Relaxed crystal structures

CuPt2ScO6 (P42/nnm), relaxed in r2SCAN:
{"group": "P4_2/nnm", "origin": 2, "cell": {"a": 4.163, "c": 13.519}, "sites": [["Cu", "2a", 0.25, 0.75, 0.25], ["Pt", "4e", 0, 0, 0.5], ["Sc", "2b", 0.75, 0.25, 0.25], ["O", "4c", 0.25, 0.25, 0.25], ["O", "4g", 0.75, 0.25, 0.0932], ["O", "4g", 0.75, 0.25, 0.5954]]}

CuPt2ScO6 (Cmmm), relaxed in r2SCAN:
{"group": "Cmmm", "cell": {"a": 6.814, "b": 9.844, "c": 3.36}, "sites": [["Cu", "2a", 0, 0, 0], ["Pt", "4f", 0.25, 0.25, 0.5], ["Sc", "2b", 0.5, 0, 0], ["O", "4j", 0, 0.359, 0.5], ["O", "8p", 0.2117, 0.1273, 0]]}

LiPt2ScO6 (Cmmm), relaxed in r2SCAN:
{"group": "Cmmm", "cell": {"a": 6.919, "b": 9.867, "c": 3.208}, "sites": [["Li", "2a", 0, 0, 0], ["Pt", "4f", 0.25, 0.25, 0.5], ["Sc", "2b", 0.5, 0, 0], ["O", "4j", 0, 0.3538, 0.5], ["O", "8p", 0.2141, 0.126, 0]]}

CuPt2ScO6 (P2), relaxed in r2SCAN:
{"group": "P2", "cell": {"a": 5.956, "b": 6.532, "c": 6.124, "beta": 110.04}, "sites": [["Cu", "1a", 0, 0, 0], ["Pt", "1a", 0, 0.5284, 0], ["Cu", "1b", 0, 0.2612, 0.5], ["Pt", "1b", 0, 0.7687, 0.5], ["Pt", "1c", 0.5, 0.2676, 0], ["Pt", "1c", 0.5, 0.7717, 0], ["Sc", "1d", 0.5, 0.0228, 0.5], ["Sc", "1d", 0.5, 0.5118, 0.5], ["O", "2e", 0.3581, 0.2669, 0.6468], ["O", "2e", 0.3595, 0.7696, 0.6512], ["O", "2e", 0.0932, 0.0026, 0.3319], ["O", "2e", 0.3374, 0.0199, 0.0776], ["O", "2e", 0.0972, 0.5283, 0.3429], ["O", "2e", 0.3458, 0.5214, 0.0855]]}

CuPt2ScO6 (P2), relaxed in r2SCAN:
{"group": "P2", "cell": {"a": 6.111, "b": 6.328, "c": 6.158, "beta": 109.15}, "sites": [["Cu", "1a", 0, -0.0254, 0], ["Pt", "1a", 0, 0.4993, 0], ["Sc", "1b", 0, 0.2294, 0.5], ["Pt", "1b", 0, 0.7472, 0.5], ["Pt", "1c", 0.5, 0.2401, 0], ["Pt", "1c", 0.5, 0.7494, 0], ["Cu", "1d", 0.5, 0, 0.5], ["Sc", "1d", 0.5, 0.4898, 0.5], ["O", "2e", 0.3719, 0.2384, 0.651], ["O", "2e", 0.3539, 0.7521, 0.6495], ["O", "2e", 0.0676, 0.9857, 0.3183], ["O", "2e", 0.3284, -0.0065, 0.0664], ["O", "2e", 0.0954, 0.4992, 0.34], ["O", "2e", 0.3386, 0.4964, 0.0817]]}

CuPt2ScO6 (P-1), relaxed in r2SCAN:
{"group": "P-1", "cell": {"a": 7.122, "b": 6.901, "c": 6.314, "alpha": 63.19, "beta": 89.26, "gamma": 58.11}, "sites": [["Cu", "1a", 0, 0, 0], ["Pt", "1b", 0, 0, 0.5], ["Cu", "1d", 0.5, 0, 0], ["Sc", "1f", 0.5, 0, 0.5], ["Sc", "1c", 0, 0.5, 0], ["Pt", "1e", 0.5, 0.5, 0], ["Pt", "1g", 0, 0.5, 0.5], ["Pt", "1h", 0.5, 0.5, 0.5], ["O", "2i", 0.3756, 0.2725, 0.102], ["O", "2i", 0.3508, 0.3021, 0.6059], ["O", "2i", 0.0608, 0.2587, 0.864], ["O", "2i", 0.6749, 0.2623, 0.8631], ["O", "2i", 0.1027, 0.2372, 0.3881], ["O", "2i", 0.6599, 0.256, 0.3695]]}

CuPt2ScO6 (P-1), relaxed in r2SCAN:
{"group": "P-1", "cell": {"a": 6.923, "b": 6.927, "c": 6.53, "alpha": 61.97, "beta": 90.32, "gamma": 58.95}, "sites": [["Cu", "1a", 0, 0, 0], ["Pt", "1b", 0, 0, 0.5], ["Sc", "1d", 0.5, 0, 0], ["Sc", "1f", 0.5, 0, 0.5], ["Cu", "1c", 0, 0.5, 0], ["Pt", "1e", 0.5, 0.5, 0], ["Pt", "1g", 0, 0.5, 0.5], ["Pt", "1h", 0.5, 0.5, 0.5], ["O", "2i", 0.3592, 0.286, 0.1052], ["O", "2i", 0.3587, 0.2931, 0.6026], ["O", "2i", 0.0997, 0.2287, 0.8618], ["O", "2i", 0.6638, 0.262, 0.8679], ["O", "2i", 0.0907, 0.254, 0.3781], ["O", "2i", 0.6539, 0.2586, 0.3717]]}

CuPt2ScO6 (P-1), relaxed in r2SCAN:
{"group": "P-1", "cell": {"a": 7.145, "b": 6.987, "c": 6.241, "alpha": 62.76, "beta": 88.92, "gamma": 58.44}, "sites": [["Cu", "1a", 0, 0, 0], ["Cu", "1b", 0, 0, 0.5], ["Pt", "1d", 0.5, 0, 0], ["Sc", "1f", 0.5, 0, 0.5], ["Sc", "1c", 0, 0.5, 0], ["Pt", "1e", 0.5, 0.5, 0], ["Pt", "1g", 0, 0.5, 0.5], ["Pt", "1h", 0.5, 0.5, 0.5], ["O", "2i", 0.3723, 0.2775, 0.1008], ["O", "2i", 0.3517, 0.2958, 0.6178], ["O", "2i", 0.0342, 0.2748, 0.8624], ["O", "2i", 0.6768, 0.2647, 0.8657], ["O", "2i", 0.0943, 0.2334, 0.3949], ["O", "2i", 0.6665, 0.2535, 0.3746]]}

CuPt2ScO6 (Pm), relaxed in r2SCAN:
{"group": "Pm", "cell": {"a": 6.085, "b": 3.182, "c": 12.273, "beta": 109.09}, "sites": [["Cu", "1a", 0, 0, 0], ["Pt", "1a", -0.007, 0, 0.5025], ["Sc", "1a", 0.4714, 0, 0.2415], ["Cu", "1a", 0.5052, 0, 0.7537], ["Sc", "1b", -0.0111, 0.5, 0.25], ["Pt", "1b", 0.0016, 0.5, 0.754], ["Pt", "1b", 0.4943, 0.5, -0.0048], ["Pt", "1b", 0.4992, 0.5, 0.5067], ["O", "1b", 0.3598, 0.5, 0.3304], ["O", "1b", 0.6155, 0.5, 0.1702], ["O", "1b", 0.36, 0.5, 0.821], ["O", "1b", 0.6452, 0.5, 0.6829], ["O", "1a", 0.0892, 0, 0.1628], ["O", "1a", 0.3247, 0, 0.0301], ["O", "1a", 0.9295, 0, 0.8383], ["O", "1a", 0.6718, 0, 0.9667], ["O", "1a", 0.8959, 0, 0.3313], ["O", "1a", 0.657, 0, 0.465], ["O", "1a", 0.0757, 0, 0.6713], ["O", "1a", 0.3341, 0, 0.5441]]}

CuPt2ScO6 (Cm), relaxed in r2SCAN:
{"group": "Cm", "cell": {"a": 23.202, "b": 3.175, "c": 6.075, "beta": 94.13}, "sites": [["Cu", "2a", 0, 0, 0], ["Cu", "2a", 0.874, 0, 0.6288], ["Pt", "2a", 0.7462, 0, 0.2447], ["Pt", "2a", 0.3741, 0, 0.1255], ["Pt", "2a", 0.4938, 0, 0.5019], ["Pt", "2a", 0.2515, 0, 0.7446], ["Sc", "2a", 0.1133, 0, 0.3653], ["Sc", "2a", 0.629, 0, 0.8704], ["O", "2a", 0.1656, 0, 0.6789], ["O", "2a", 0.5793, 0, 0.5603], ["O", "2a", 0.4062, 0, 0.4482], ["O", "2a", 0.3402, 0, 0.8053], ["O", "2a", 0.0828, 0, -0.0029], ["O", "2a", 0.0143, 0, 0.3129], ["O", "2a", 0.9185, 0, 0.0211], ["O", "2a", 0.9782, 0, 0.6916], ["O", "2a", 0.6586, 0, 0.24], ["O", "2a", 0.7281, 0, 0.9253], ["O", "2a", 0.8307, 0, 0.2333], ["O", "2a", 0.7702, 0, 0.5613]]}

CuPt2ScO6 (P-1), relaxed in r2SCAN:
{"group": "P-1", "cell": {"a": 11.716, "b": 6.344, "c": 6.076, "alpha": 90.1, "beta": 94.1, "gamma": 82.13}, "sites": [["Pt", "1a", 0, 0, 0], ["Pt", "1c", 0, 0.5, 0], ["Cu", "2i", 0.0021, 0.2493, 0.5035], ["Cu", "2i", 0.2547, 0.1858, 0.8772], ["Pt", "2i", 0.253, 0.6871, 0.8779], ["Pt", "2i", 0.2424, 0.9411, 0.3787], ["Pt", "2i", 0.2422, 0.4386, 0.3783], ["Sc", "2i", 0.4816, 0.1273, 0.2435], ["Sc", "2i", 0.4871, 0.6308, 0.2507], ["O", "2i", 0.4135, 0.8976, 0.4417], ["O", "2i", 0.4132, 0.3962, 0.4401], ["O", "2i", 0.0657, 0.9832, 0.3217], ["O", "2i", 0.0657, 0.4852, 0.3216], ["O", "2i", 0.4227, 0.1437, 0.8776], ["O", "2i", 0.4266, 0.6447, 0.8791], ["O", "2i", 0.2845, 0.1786, 0.1909], ["O", "2i", 0.2881, 0.6781, 0.1969], ["O", "2i", 0.0905, 0.2269, 0.8996], ["O", "2i", 0.0847, 0.7284, 0.8883], ["O", "2i", 0.2089, 0.1986, 0.5673], ["O", "2i", 0.2065, 0.6991, 0.5622]]}

CuPtSc2O6 (C2/m), relaxed in r2SCAN:
{"group": "C2/m", "cell": {"a": 11.838, "b": 3.218, "c": 5.973, "beta": 99.02}, "sites": [["Cu", "2a", 0, 0, 0], ["Pt", "2d", 0, 0.5, 0.5], ["Sc", "4i", 0.2362, 0, 0.7505], ["O", "4i", 0.6692, 0, 0.5293], ["O", "4i", 0.1686, 0, 0.0809], ["O", "4i", 0.036, 0, 0.7044]]}

CuPt2ScO6 (P-1), relaxed in r2SCAN:
{"group": "P-1", "cell": {"a": 11.723, "b": 6.344, "c": 6.847, "alpha": 62.46, "beta": 90.01, "gamma": 82.17}, "sites": [["Pt", "1a", 0, 0, 0], ["Pt", "1c", 0, 0.5, 0], ["Cu", "1b", 0, 0, 0.5], ["Cu", "1g", 0, 0.5, 0.5], ["Cu", "2i", 0.255, 0.7471, 0.8775], ["Pt", "2i", 0.2526, 0.2483, 0.8775], ["Pt", "2i", 0.2428, 0.7505, 0.3786], ["Pt", "2i", 0.2421, 0.2501, 0.3784], ["Sc", "2i", 0.487, 0.0045, 0.2502], ["Sc", "2i", 0.4814, 0.5067, 0.2435], ["O", "2i", 0.4137, 0.6751, 0.4407], ["O", "2i", 0.4131, 0.1776, 0.4409], ["O", "2i", 0.0659, 0.8262, 0.3219], ["O", "2i", 0.0659, 0.3198, 0.3217], ["O", "2i", 0.4233, 0.7052, 0.8776], ["O", "2i", 0.4261, 0.2045, 0.8796], ["O", "2i", 0.2842, 0.5836, 0.1902], ["O", "2i", 0.2885, 0.0794, 0.1971], ["O", "2i", 0.0908, 0.7767, 0.9005], ["O", "2i", 0.0842, 0.2851, 0.8871], ["O", "2i", 0.2108, 0.9132, 0.5688], ["O", "2i", 0.2053, 0.4187, 0.5611]]}

CuPt2ScO6 (P-1), relaxed in r2SCAN:
{"group": "P-1", "cell": {"a": 11.727, "b": 6.321, "c": 6.146, "alpha": 89.69, "beta": 93.52, "gamma": 82.63}, "sites": [["Pt", "1a", 0, 0, 0], ["Pt", "1c", 0, 0.5, 0], ["Sc", "2i", 0.0241, 0.2443, 0.5343], ["Cu", "2i", 0.2623, 0.1896, 0.8705], ["Pt", "2i", 0.2526, 0.6833, 0.8658], ["Pt", "2i", 0.2477, 0.9364, 0.3677], ["Pt", "2i", 0.2462, 0.4408, 0.3635], ["Sc", "2i", 0.4846, 0.135, 0.2336], ["Cu", "2i", 0.499, 0.6292, 0.2755], ["O", "2i", 0.4154, 0.8944, 0.4323], ["O", "2i", 0.4128, 0.4059, 0.4149], ["O", "2i", 0.067, 0.9829, 0.3147], ["O", "2i", 0.0645, 0.4843, 0.3156], ["O", "2i", 0.4264, 0.1499, 0.8773], ["O", "2i", 0.419, 0.6311, 0.8454], ["O", "2i", 0.2866, 0.1785, 0.1809], ["O", "2i", 0.2867, 0.6808, 0.181], ["O", "2i", 0.0896, 0.2291, 0.8825], ["O", "2i", 0.0826, 0.7319, 0.8777], ["O", "2i", 0.2113, 0.1968, 0.5602], ["O", "2i", 0.2059, 0.6958, 0.5517]]}

CuPt2ScO6 (P-1), relaxed in r2SCAN:
{"group": "P-1", "cell": {"a": 6.344, "b": 6.854, "c": 11.721, "alpha": 90.1, "beta": 82.32, "gamma": 62.33}, "sites": [["Cu", "2i", 0.0017, 0.1231, 0.2453], ["Cu", "2i", 0.2479, 0.5034, 0.5026], ["Pt", "2i", -0.0004, 0.3785, 0.742], ["Pt", "2i", 0.2484, 0.9999, 0.5], ["Pt", "2i", 0.4974, 0.878, 0.7531], ["Pt", "2i", 0.5003, 0.6213, 0.2573], ["Sc", "2i", 0.2408, 0.7564, 0.0186], ["Sc", "2i", 0.2518, 0.2501, 0.987], ["O", "2i", 0.0297, 0.897, 0.5895], ["O", "2i", 0.0442, 0.1225, 0.0771], ["O", "2i", 0.0716, 0.3219, 0.5657], ["O", "2i", 0.0749, 0.5592, 0.087], ["O", "2i", 0.1626, 0.5682, 0.7102], ["O", "2i", 0.1657, 0.8101, 0.2162], ["O", "2i", 0.329, 0.1974, 0.7885], ["O", "2i", 0.3334, 0.4382, 0.2943], ["O", "2i", 0.4279, 0.6781, 0.4341], ["O", "2i", 0.4271, 0.4407, 0.9137], ["O", "2i", 0.4522, 0.8796, 0.9266], ["O", "2i", 0.4661, 0.1095, 0.4146]]}
